Relaxed structures from a DFT study of SiMe3(NEt2) adsorbed on TiN(111), with a full layer of O in the places of the next N, and H on one O in three

They can include metastable forms and reference structures, such as a clean host or a free molecule. Learned potentials proposed many of the starting structures, and made any amorphous part.

A slab (C7H23N37O24SiTi48), relaxed in r2SCAN+rVV10 with the first 48 atoms held:
140
Lattice="10.3475 0 0 -5.1737 8.9612 0 0 0 31" pbc="T T F"
O 1.725 0 5
O 6.898 0 5
O -0.862 1.494 5
O 4.311 1.494 5
O 1.725 2.987 5
O 6.898 2.987 5
O -0.862 4.481 5
O 4.311 4.481 5
O -3.449 5.974 5
O 1.725 5.974 5
O -0.862 7.468 5
O 4.311 7.468 5
Ti 3.449 0 5.95
Ti 8.623 0 5.95
Ti 0.862 1.494 5.95
Ti 6.036 1.494 5.95
Ti -1.725 2.987 5.95
Ti 3.449 2.987 5.95
Ti 0.862 4.481 5.95
Ti 6.036 4.481 5.95
Ti -1.725 5.974 5.95
Ti 3.449 5.974 5.95
Ti -4.311 7.468 5.95
Ti 0.862 7.468 5.95
N 0 0 7.17
N 5.174 0 7.17
N 2.587 1.494 7.17
N 7.761 1.494 7.17
N 0 2.987 7.17
N 5.174 2.987 7.17
N -2.587 4.481 7.17
N 2.587 4.481 7.17
N 0 5.974 7.17
N 5.174 5.974 7.17
N -2.587 7.468 7.17
N 2.587 7.468 7.17
Ti 1.725 0 8.389
Ti 6.898 0 8.389
Ti -0.862 1.494 8.389
Ti 4.311 1.494 8.389
Ti 1.725 2.987 8.389
Ti 6.898 2.987 8.389
Ti -0.862 4.481 8.389
Ti 4.311 4.481 8.389
Ti -3.449 5.974 8.389
Ti 1.725 5.974 8.389
Ti -0.862 7.468 8.389
Ti 4.311 7.468 8.389
N 0.86 1.497 9.616
N 6.034 1.498 9.616
N -1.721 2.989 9.617
N 3.454 2.988 9.616
N 0.859 4.476 9.614
N 6.035 4.478 9.614
N -1.726 5.977 9.615
N 3.447 5.978 9.617
N -4.308 7.468 9.615
N 0.866 7.468 9.616
N -1.727 8.958 9.612
N 3.447 8.958 9.614
Ti 5.173 0.001 10.835
Ti 2.587 1.493 10.836
Ti 7.76 1.494 10.841
Ti -2.587 4.48 10.843
Ti 2.585 4.48 10.841
Ti 0 5.971 10.839
Ti 5.172 5.974 10.84
Ti 5.171 8.96 10.838
Ti 0.001 2.986 10.856
Ti 5.177 2.992 10.856
Ti -2.586 7.468 10.856
Ti 2.585 7.469 10.854
N -0.86 1.503 12.069
N 4.315 1.501 12.066
N 1.71 2.99 12.069
N 6.884 2.988 12.071
N -0.86 4.474 12.076
N 4.317 4.468 12.071
N -3.445 5.982 12.069
N 1.73 5.981 12.068
N -0.874 7.466 12.062
N 4.303 7.468 12.073
N -3.446 8.951 12.061
N 1.733 8.95 12.067
Ti 0.902 1.427 13.239
Ti 6.075 1.423 13.245
Ti 3.367 2.982 13.25
Ti 3.49 5.903 13.249
Ti 0.784 7.467 13.237
Ti 3.475 0.05 13.252
Ti 8.668 0.07 13.258
Ti 8.541 2.991 13.253
Ti 0.898 4.554 13.261
Ti 6.076 4.55 13.259
Ti -1.698 5.93 13.268
Ti 5.984 7.469 13.26
O 2.581 1.484 14.271
O 7.757 1.488 14.273
O 2.583 4.475 14.276
O 7.757 4.482 14.283
O -0.002 5.973 14.275
O 5.166 5.969 14.268
O -0.004 8.957 14.268
O 5.173 8.957 14.277
O -0.002 2.981 14.388
O 5.17 2.979 14.385
O -2.576 7.484 14.379
O 2.582 7.465 14.385
H 5.152 2.936 15.348
H 2.559 7.461 15.348
H 0 2.949 15.35
H -2.532 7.587 15.423
H 4.324 0.921 16.169
H 0.723 0.901 16.317
H 0.035 7.694 16.304
H 6.565 5.931 16.364
H 5.717 7.451 16.475
H -1.579 5.759 16.603
H 3.56 2.275 17.011
C -3.909 6.816 16.994
N -2.603 7.526 17.001
C 3.956 1.263 17.137
H 0.617 6.388 17.344
C -1.511 6.58 17.327
C -0.122 7.188 17.257
C 0.929 0.964 17.389
H 0.971 2.018 17.679
Si 2.574 0.173 17.78
H 4.796 1.303 17.835
H 0.092 0.506 17.919
H 0.059 7.899 18.065
H 4.978 5.8 18.191
H -1.669 6.145 18.323
C 5.878 6.399 18.348
H 6.582 5.791 18.918
H 5.599 7.259 18.958
C 2.792 0.017 19.637
H -1.468 8.436 19.893
H 2.878 1.015 20.076
H -3.215 8.472 20.126

A slab (C7H23N37O24SiTi48), relaxed in r2SCAN+rVV10 with the first 48 atoms held:
140
Lattice="10.3475 0 0 -5.1737 8.9612 0 0 0 31" pbc="T T F"
O 1.725 0 5
O 6.898 0 5
O -0.862 1.494 5
O 4.311 1.494 5
O 1.725 2.987 5
O 6.898 2.987 5
O -0.862 4.481 5
O 4.311 4.481 5
O -3.449 5.974 5
O 1.725 5.974 5
O -0.862 7.468 5
O 4.311 7.468 5
Ti 3.449 0 5.95
Ti 8.623 0 5.95
Ti 0.862 1.494 5.95
Ti 6.036 1.494 5.95
Ti -1.725 2.987 5.95
Ti 3.449 2.987 5.95
Ti 0.862 4.481 5.95
Ti 6.036 4.481 5.95
Ti -1.725 5.974 5.95
Ti 3.449 5.974 5.95
Ti -4.311 7.468 5.95
Ti 0.862 7.468 5.95
N 0 0 7.17
N 5.174 0 7.17
N 2.587 1.494 7.17
N 7.761 1.494 7.17
N 0 2.987 7.17
N 5.174 2.987 7.17
N -2.587 4.481 7.17
N 2.587 4.481 7.17
N 0 5.974 7.17
N 5.174 5.974 7.17
N -2.587 7.468 7.17
N 2.587 7.468 7.17
Ti 1.725 0 8.389
Ti 6.898 0 8.389
Ti -0.862 1.494 8.389
Ti 4.311 1.494 8.389
Ti 1.725 2.987 8.389
Ti 6.898 2.987 8.389
Ti -0.862 4.481 8.389
Ti 4.311 4.481 8.389
Ti -3.449 5.974 8.389
Ti 1.725 5.974 8.389
Ti -0.862 7.468 8.389
Ti 4.311 7.468 8.389
N 0.861 1.497 9.617
N 6.036 1.496 9.616
N -1.72 2.987 9.616
N 3.454 2.987 9.615
N 0.861 4.478 9.613
N 6.034 4.477 9.614
N -1.726 5.979 9.616
N 3.448 5.978 9.615
N -4.308 7.469 9.616
N 0.867 7.468 9.615
N -1.726 8.958 9.615
N 3.447 8.958 9.614
Ti 0 0 10.841
Ti 2.587 1.495 10.841
Ti 7.762 1.492 10.842
Ti -2.586 4.48 10.839
Ti 2.589 4.478 10.836
Ti -0.002 5.975 10.836
Ti 5.173 5.974 10.838
Ti 0.001 8.958 10.84
Ti 0.003 2.993 10.855
Ti 5.177 2.986 10.854
Ti -2.59 7.47 10.854
Ti 2.588 7.47 10.858
N -0.86 1.496 12.074
N 4.316 1.504 12.068
N 1.713 2.985 12.068
N 6.887 2.988 12.067
N -0.858 4.468 12.066
N 4.317 4.472 12.069
N -3.443 5.984 12.066
N 1.728 5.983 12.062
N -0.871 7.468 12.071
N 4.299 7.47 12.068
N 1.732 8.948 12.07
N -3.441 8.952 12.07
Ti 6.074 1.427 13.241
Ti 0.904 4.545 13.239
Ti -1.679 5.905 13.247
Ti 5.957 7.468 13.245
Ti 8.65 0.047 13.276
Ti 3.492 0.072 13.255
Ti 0.9 1.423 13.254
Ti 3.368 2.993 13.253
Ti 8.542 2.984 13.252
Ti 6.078 4.551 13.25
Ti 3.478 5.925 13.251
Ti 0.804 7.47 13.266
O 2.587 1.493 14.275
O 7.761 1.492 14.271
O 2.586 4.482 14.271
O 7.759 4.48 14.271
O -0.001 5.971 14.27
O 5.172 5.974 14.271
O -5.17 8.958 14.273
O -0.003 8.957 14.272
O -0.003 2.991 14.382
O 5.177 2.983 14.381
O 2.575 7.444 14.403
O -2.587 7.464 14.383
H 0.008 3.048 15.344
H 5.181 2.995 15.345
H -2.586 7.456 15.345
H 2.557 7.32 15.421
H 6.645 0.514 16.133
H 4.455 4.893 16.112
H 0.795 5.124 16.193
H 4.726 7.285 16.548
H 3.928 8.827 16.527
H 1.353 3.645 17.003
C 1.14 4.711 17.141
N 2.727 7.218 17.123
C 4.034 7.913 17.116
C 6.691 0.477 17.219
C 4.248 4.67 17.159
H 4.095 3.592 17.277
H 7.528 1.095 17.549
H 0.697 7.478 17.489
H 5.775 0.921 17.615
H 5.123 4.951 17.75
Si 2.705 5.545 17.734
C 1.625 8.01 17.724
H 0.336 4.802 17.875
H -4.816 8.846 18.344
C 4.626 8.251 18.478
H 1.711 8.025 18.82
H 4.897 7.355 19.038
H 3.934 8.835 19.089
C 2.657 5.472 19.611
H 2.6 4.421 19.911
H 1.774 5.967 20.022
H 3.538 5.901 20.09

A slab (C7H23N37O24SiTi48), relaxed in r2SCAN+rVV10 with the first 48 atoms held:
140
Lattice="10.3475 0 0 -5.1737 8.9612 0 0 0 31" pbc="T T F"
O 1.725 0 5
O 6.898 0 5
O -0.862 1.494 5
O 4.311 1.494 5
O 1.725 2.987 5
O 6.898 2.987 5
O -0.862 4.481 5
O 4.311 4.481 5
O -3.449 5.974 5
O 1.725 5.974 5
O -0.862 7.468 5
O 4.311 7.468 5
Ti 3.449 0 5.95
Ti 8.623 0 5.95
Ti 0.862 1.494 5.95
Ti 6.036 1.494 5.95
Ti -1.725 2.987 5.95
Ti 3.449 2.987 5.95
Ti 0.862 4.481 5.95
Ti 6.036 4.481 5.95
Ti -1.725 5.974 5.95
Ti 3.449 5.974 5.95
Ti -4.311 7.468 5.95
Ti 0.862 7.468 5.95
N 0 0 7.17
N 5.174 0 7.17
N 2.587 1.494 7.17
N 7.761 1.494 7.17
N 0 2.987 7.17
N 5.174 2.987 7.17
N -2.587 4.481 7.17
N 2.587 4.481 7.17
N 0 5.974 7.17
N 5.174 5.974 7.17
N -2.587 7.468 7.17
N 2.587 7.468 7.17
Ti 1.725 0 8.389
Ti 6.898 0 8.389
Ti -0.862 1.494 8.389
Ti 4.311 1.494 8.389
Ti 1.725 2.987 8.389
Ti 6.898 2.987 8.389
Ti -0.862 4.481 8.389
Ti 4.311 4.481 8.389
Ti -3.449 5.974 8.389
Ti 1.725 5.974 8.389
Ti -0.862 7.468 8.389
Ti 4.311 7.468 8.389
N 0.86 1.498 9.615
N 6.034 1.498 9.616
N -1.721 2.989 9.617
N 3.454 2.988 9.615
N 0.86 4.477 9.614
N 6.035 4.478 9.614
N -1.726 5.977 9.616
N 3.448 5.978 9.617
N -4.308 7.468 9.615
N 0.865 7.468 9.616
N -1.727 8.958 9.612
N 3.446 8.958 9.614
Ti 5.173 0.001 10.836
Ti 2.588 1.495 10.835
Ti 7.76 1.494 10.84
Ti -2.586 4.48 10.844
Ti 2.587 4.479 10.84
Ti -0.001 5.972 10.84
Ti 5.174 5.974 10.84
Ti 5.171 8.959 10.835
Ti 0.001 2.987 10.855
Ti 5.177 2.992 10.857
Ti -2.586 7.469 10.856
Ti 2.585 7.47 10.854
N -0.861 1.504 12.066
N 4.315 1.501 12.067
N 1.712 2.99 12.067
N 6.885 2.988 12.072
N -0.859 4.475 12.076
N 4.318 4.468 12.071
N -3.445 5.982 12.07
N 1.73 5.981 12.068
N -0.874 7.466 12.065
N 4.302 7.467 12.07
N -3.445 8.95 12.06
N 1.732 8.95 12.068
Ti 0.903 1.43 13.232
Ti 6.075 1.424 13.247
Ti 3.491 5.904 13.249
Ti 0.782 7.469 13.243
Ti 3.477 0.053 13.252
Ti 8.667 0.071 13.254
Ti 3.367 2.982 13.252
Ti 8.541 2.992 13.255
Ti 0.901 4.552 13.259
Ti 6.076 4.55 13.26
Ti -1.698 5.927 13.266
Ti 5.977 7.468 13.26
O 2.583 1.486 14.27
O 7.759 1.488 14.273
O 2.585 4.476 14.274
O 7.758 4.482 14.284
O 0.005 5.971 14.269
O 5.17 5.972 14.274
O -0.004 8.955 14.272
O 5.171 8.958 14.266
O -0.001 2.978 14.385
O 5.171 2.979 14.388
O -2.591 7.49 14.385
O 2.585 7.466 14.383
H 0.012 2.921 15.346
H 2.582 7.465 15.345
H 5.162 2.945 15.351
H -2.59 7.611 15.407
H 0.768 0.796 16.177
H 4.298 0.951 16.209
H 6.678 5.958 16.33
H -0.533 7.407 16.363
H -1.336 5.875 16.579
C -1.186 6.855 17.044
H 5.787 7.229 17.131
N -2.501 7.535 17.056
C 0.974 0.992 17.23
C -3.653 6.621 17.202
C 4.058 1.155 17.254
H 1.073 2.072 17.381
H 3.833 2.222 17.357
Si 2.558 0.18 17.794
H 0.113 0.659 17.813
H 4.941 0.939 17.86
H 0.44 6.108 18.232
C -0.47 6.695 18.382
H -2.879 5.041 18.477
H 5.717 5.202 18.486
C 6.653 5.766 18.462
H -0.17 7.661 18.792
H -1.081 6.189 19.129
H -3.636 6.366 19.372
C 2.487 0.15 19.671
H 2.467 1.18 20.04
H -3.598 8.627 20.03
H -1.835 8.611 20.134

A slab (C7H23N37O24SiTi48), relaxed in r2SCAN+rVV10 with the first 48 atoms held:
140
Lattice="10.3475 0 0 -5.1737 8.9612 0 0 0 31" pbc="T T F"
O 1.725 0 5
O 6.898 0 5
O -0.862 1.494 5
O 4.311 1.494 5
O 1.725 2.987 5
O 6.898 2.987 5
O -0.862 4.481 5
O 4.311 4.481 5
O -3.449 5.974 5
O 1.725 5.974 5
O -0.862 7.468 5
O 4.311 7.468 5
Ti 3.449 0 5.95
Ti 8.623 0 5.95
Ti 0.862 1.494 5.95
Ti 6.036 1.494 5.95
Ti -1.725 2.987 5.95
Ti 3.449 2.987 5.95
Ti 0.862 4.481 5.95
Ti 6.036 4.481 5.95
Ti -1.725 5.974 5.95
Ti 3.449 5.974 5.95
Ti -4.311 7.468 5.95
Ti 0.862 7.468 5.95
N 0 0 7.17
N 5.174 0 7.17
N 2.587 1.494 7.17
N 7.761 1.494 7.17
N 0 2.987 7.17
N 5.174 2.987 7.17
N -2.587 4.481 7.17
N 2.587 4.481 7.17
N 0 5.974 7.17
N 5.174 5.974 7.17
N -2.587 7.468 7.17
N 2.587 7.468 7.17
Ti 1.725 0 8.389
Ti 6.898 0 8.389
Ti -0.862 1.494 8.389
Ti 4.311 1.494 8.389
Ti 1.725 2.987 8.389
Ti 6.898 2.987 8.389
Ti -0.862 4.481 8.389
Ti 4.311 4.481 8.389
Ti -3.449 5.974 8.389
Ti 1.725 5.974 8.389
Ti -0.862 7.468 8.389
Ti 4.311 7.468 8.389
N 0.861 1.498 9.616
N 6.034 1.498 9.616
N -1.72 2.988 9.616
N 3.453 2.987 9.616
N 0.86 4.477 9.614
N 6.034 4.477 9.614
N -1.726 5.978 9.616
N 3.448 5.978 9.616
N -4.307 7.469 9.616
N 0.867 7.469 9.616
N -1.727 8.958 9.614
N 3.447 8.958 9.614
Ti 0 -0.001 10.839
Ti 5.174 -0.001 10.838
Ti 2.586 1.493 10.839
Ti 7.76 1.493 10.838
Ti -2.587 4.48 10.838
Ti 2.587 4.48 10.838
Ti -0.001 5.974 10.837
Ti 5.174 5.974 10.838
Ti 0.001 2.989 10.857
Ti 5.175 2.989 10.857
Ti -2.585 7.47 10.858
Ti 2.589 7.47 10.857
N -0.857 1.501 12.068
N 4.316 1.502 12.069
N 1.712 2.987 12.07
N 6.886 2.987 12.068
N -0.855 4.471 12.069
N 4.318 4.469 12.069
N -3.444 5.984 12.069
N 1.73 5.982 12.068
N -0.875 7.468 12.069
N 4.299 7.468 12.07
N -3.443 8.95 12.071
N 1.731 8.951 12.069
Ti 8.544 2.986 13.248
Ti 0.782 7.467 13.248
Ti 3.489 0.07 13.255
Ti 8.663 0.071 13.256
Ti 0.903 1.425 13.252
Ti 6.079 1.427 13.25
Ti 3.369 2.987 13.252
Ti 0.904 4.552 13.259
Ti 6.076 4.551 13.254
Ti -1.683 5.905 13.251
Ti 3.492 5.903 13.251
Ti 5.954 7.469 13.253
O 10.343 -0.001 14.278
O 2.586 1.49 14.273
O 7.759 1.492 14.274
O -2.585 4.476 14.271
O 2.586 4.478 14.273
O -0.001 5.972 14.273
O 5.173 5.97 14.273
O 0 8.958 14.274
O 0.002 2.987 14.373
O 5.17 2.988 14.379
O -2.588 7.465 14.386
O 2.585 7.458 14.373
H -0.024 2.966 15.337
H 5.166 3.01 15.344
H -2.592 7.46 15.349
H 2.583 7.468 15.337
H 4.652 1.121 16.317
H 6.758 3.906 16.399
H 1.366 8.92 16.542
H -0.598 1.47 16.635
H 3.113 8.879 16.666
H -1.25 3.095 16.953
H 5.412 4.565 17.349
C 2.189 8.928 17.263
C 4.501 1.437 17.351
H 3.639 2.111 17.369
C -0.78 2.219 17.41
C 6.316 3.949 17.398
H 2.144 6.773 17.579
H 0.184 2.513 17.836
H 4.22 0.542 17.915
N 7.35 1.225 17.989
H 7.031 4.494 18.023
Si 5.976 2.261 18.153
C 2.094 7.698 18.163
C 8.644 1.654 18.493
H 1.15 7.699 18.71
H 2.908 7.674 18.891
H 9.148 0.82 18.998
H 8.488 2.418 19.263
C 5.578 2.557 19.96
H 4.739 3.251 20.064
H 5.307 1.625 20.462
H 6.423 2.99 20.5

A slab (C7H23N37O24SiTi48), relaxed in rev-vdW-DF2 with the first 48 atoms held:
140
Lattice="10.362 0 0 -5.181 8.9737 0 0 0 31.0434" pbc="T T F"
O 1.727 0 5.007
O 6.908 0 5.007
O -0.863 1.496 5.007
O 4.317 1.496 5.007
O 1.727 2.991 5.007
O 6.908 2.991 5.007
O -0.863 4.487 5.007
O 4.317 4.487 5.007
O -3.454 5.982 5.007
O 1.727 5.982 5.007
O -0.863 7.479 5.007
O 4.317 7.479 5.007
Ti 3.454 0 5.958
Ti 8.635 0 5.958
Ti 0.863 1.496 5.958
Ti 6.045 1.496 5.958
Ti -1.727 2.991 5.958
Ti 3.454 2.991 5.958
Ti 0.863 4.487 5.958
Ti 6.045 4.487 5.958
Ti -1.727 5.982 5.958
Ti 3.454 5.982 5.958
Ti -4.317 7.479 5.958
Ti 0.863 7.479 5.958
N 0 0 7.18
N 5.181 0 7.18
N 2.591 1.496 7.18
N 7.772 1.496 7.18
N 0 2.991 7.18
N 5.181 2.991 7.18
N -2.591 4.487 7.18
N 2.591 4.487 7.18
N 0 5.982 7.18
N 5.181 5.982 7.18
N -2.591 7.479 7.18
N 2.591 7.479 7.18
Ti 1.727 0 8.401
Ti 6.908 0 8.401
Ti -0.863 1.496 8.401
Ti 4.317 1.496 8.401
Ti 1.727 2.991 8.401
Ti 6.908 2.991 8.401
Ti -0.863 4.487 8.401
Ti 4.317 4.487 8.401
Ti -3.454 5.982 8.401
Ti 1.727 5.982 8.401
Ti -0.863 7.479 8.401
Ti 4.317 7.479 8.401
N 0.862 1.499 9.629
N 6.043 1.5 9.629
N -1.723 2.993 9.63
N 3.459 2.992 9.629
N 0.861 4.483 9.628
N 6.043 4.484 9.627
N -1.728 5.986 9.628
N 3.453 5.987 9.63
N -4.314 7.479 9.629
N 0.867 7.478 9.629
N -1.729 8.97 9.625
N 3.452 8.97 9.628
Ti 5.181 0.002 10.851
Ti 2.591 1.496 10.852
Ti 7.772 1.496 10.856
Ti 0.002 2.99 10.871
Ti 5.184 2.996 10.871
Ti -2.589 4.486 10.856
Ti 2.589 4.486 10.854
Ti 0 5.98 10.853
Ti 5.18 5.983 10.855
Ti -2.589 7.479 10.871
Ti 2.589 7.48 10.87
Ti 5.18 8.972 10.854
N -0.86 1.505 12.084
N 4.322 1.502 12.081
N 1.713 2.993 12.083
N 6.895 2.991 12.086
N -0.86 4.479 12.089
N 4.324 4.474 12.085
N -3.449 5.99 12.082
N 1.733 5.989 12.082
N -0.874 7.477 12.076
N 4.31 7.478 12.088
N -3.449 8.963 12.077
N 1.736 8.963 12.082
Ti 3.48 0.047 13.271
Ti 8.681 0.07 13.275
Ti 0.904 1.429 13.257
Ti 6.083 1.425 13.264
Ti 3.373 2.986 13.267
Ti 8.554 2.994 13.27
Ti 0.901 4.56 13.276
Ti 6.085 4.556 13.273
Ti -1.7 5.938 13.28
Ti 3.496 5.912 13.266
Ti 0.786 7.477 13.255
Ti 5.995 7.479 13.278
O 2.586 1.487 14.297
O 7.769 1.491 14.3
O 2.588 4.482 14.302
O 7.769 4.488 14.309
O -0.001 5.981 14.298
O 5.175 5.977 14.294
O -0.003 8.968 14.297
O 5.182 8.97 14.303
O -0.001 2.986 14.413
O 5.178 2.984 14.411
O -2.576 7.49 14.408
O 2.587 7.475 14.41
H 0 2.957 15.385
H 5.163 2.951 15.384
H 2.567 7.472 15.383
H -2.52 7.544 15.466
H 4.248 0.909 16.223
H 0.687 0.754 16.414
H 6.657 5.781 16.387
H 0.081 7.679 16.36
H -1.484 5.668 16.619
H 5.753 7.276 16.561
C 6.51 6.648 17.052
N -2.565 7.403 17.058
C 3.933 1.175 17.24
H 3.534 2.204 17.218
C -0.058 7.131 17.302
H 0.705 6.339 17.353
C -1.436 6.484 17.362
C 0.9 0.792 17.494
H 0.913 1.846 17.816
Si 2.574 0.036 17.872
H 4.815 1.16 17.897
H 0.073 0.293 18.021
H 0.118 7.819 18.142
H 5.087 5.544 18.232
H -1.577 6.021 18.358
C 5.981 6.164 18.402
H 6.712 5.545 18.942
H 5.687 6.996 19.057
C -2.381 8.827 19.736
H -1.456 8.282 19.983
H 2.881 0.853 20.193
H -3.217 8.304 20.22

A slab (C7H23N37O24SiTi48), relaxed in vdW-DF2 with the first 48 atoms held:
140
Lattice="10.6041 0 0 -5.3021 9.1834 0 0 0 31.7688" pbc="T T F"
O 1.768 0 5.124
O 7.069 0 5.124
O -0.883 1.531 5.124
O 4.418 1.531 5.124
O 1.768 3.061 5.124
O 7.069 3.061 5.124
O -0.883 4.592 5.124
O 4.418 4.592 5.124
O -3.535 6.122 5.124
O 1.768 6.122 5.124
O -0.883 7.653 5.124
O 4.418 7.653 5.124
Ti 3.534 0 6.098
Ti 8.837 0 6.098
Ti 0.883 1.531 6.098
Ti 6.186 1.531 6.098
Ti -1.768 3.061 6.098
Ti 3.534 3.061 6.098
Ti 0.883 4.592 6.098
Ti 6.186 4.592 6.098
Ti -1.768 6.122 6.098
Ti 3.534 6.122 6.098
Ti -4.418 7.653 6.098
Ti 0.883 7.653 6.098
N 0 0 7.348
N 5.302 0 7.348
N 2.651 1.531 7.348
N 7.953 1.531 7.348
N 0 3.061 7.348
N 5.302 3.061 7.348
N -2.651 4.592 7.348
N 2.651 4.592 7.348
N 0 6.122 7.348
N 5.302 6.122 7.348
N -2.651 7.653 7.348
N 2.651 7.653 7.348
Ti 1.768 0 8.597
Ti 7.069 0 8.597
Ti -0.883 1.531 8.597
Ti 4.418 1.531 8.597
Ti 1.768 3.061 8.597
Ti 7.069 3.061 8.597
Ti -0.883 4.592 8.597
Ti 4.418 4.592 8.597
Ti -3.535 6.122 8.597
Ti 1.768 6.122 8.597
Ti -0.883 7.653 8.597
Ti 4.418 7.653 8.597
N -1.77 9.179 9.849
N 0.881 1.535 9.852
N 6.184 1.536 9.852
N -1.763 3.063 9.854
N 3.54 3.063 9.852
N 0.88 4.587 9.851
N 6.184 4.589 9.851
N -1.769 6.126 9.852
N 3.533 6.127 9.853
N -4.414 7.653 9.852
N 0.888 7.653 9.852
N 3.532 9.179 9.851
Ti 5.302 0.002 11.095
Ti 2.651 1.531 11.096
Ti 7.953 1.531 11.101
Ti 0.002 3.061 11.13
Ti 5.306 3.068 11.13
Ti -2.65 4.591 11.102
Ti 2.649 4.591 11.099
Ti -0.002 6.12 11.099
Ti 5.301 6.123 11.1
Ti -2.65 7.654 11.13
Ti 2.649 7.656 11.129
Ti 5.301 9.181 11.098
N -0.881 1.539 12.365
N 4.422 1.538 12.362
N 1.755 3.063 12.365
N 7.058 3.062 12.369
N -0.881 4.585 12.371
N 4.423 4.581 12.367
N -3.53 6.129 12.365
N 1.772 6.128 12.364
N -0.894 7.652 12.359
N 4.41 7.653 12.368
N -3.531 9.175 12.358
N 1.775 9.174 12.365
Ti 3.571 0.064 13.579
Ti 8.89 0.082 13.59
Ti 6.231 1.449 13.578
Ti 0.93 1.454 13.568
Ti 3.44 3.058 13.58
Ti 8.743 3.067 13.584
Ti 0.927 4.677 13.591
Ti 6.233 4.672 13.587
Ti 3.584 6.042 13.579
Ti -1.731 6.062 13.593
Ti 0.793 7.655 13.568
Ti 6.115 7.655 13.585
O 2.648 1.524 14.604
O 7.951 1.526 14.609
O 2.648 4.588 14.61
O 7.95 4.594 14.618
O -0.001 6.121 14.608
O 5.297 6.119 14.604
O -5.301 9.18 14.611
O -0.004 9.179 14.603
O -0.001 3.057 14.727
O 5.299 3.055 14.726
O -2.642 7.668 14.721
O 2.648 7.651 14.725
H 0.002 3.032 15.698
H 5.288 3.03 15.696
H 2.632 7.647 15.695
H -2.62 7.735 15.732
H 4.285 0.943 16.631
H 0.794 0.929 16.809
H 6.628 6.1 16.844
H -0.057 7.689 16.812
H 5.824 7.642 17.013
H -1.778 5.816 17.167
C 6.526 6.966 17.504
N -2.733 7.647 17.551
C 4.059 1.147 17.676
H 3.777 2.204 17.766
H 0.473 6.341 17.824
C -0.221 7.184 17.765
C 0.99 0.971 17.883
C -1.657 6.646 17.873
H 1.069 2.023 18.181
Si 2.613 0.098 18.314
H 4.97 0.993 18.261
H 0.126 0.545 18.4
H 0.023 7.872 18.576
H 5.003 5.953 18.659
C 5.933 6.498 18.85
H -1.805 6.231 18.88
H 6.606 5.824 19.383
H 5.697 7.336 19.509
C -2.51 9.161 20.203
H -1.626 8.583 20.489
H 2.908 0.979 20.631
H -3.378 8.697 20.678
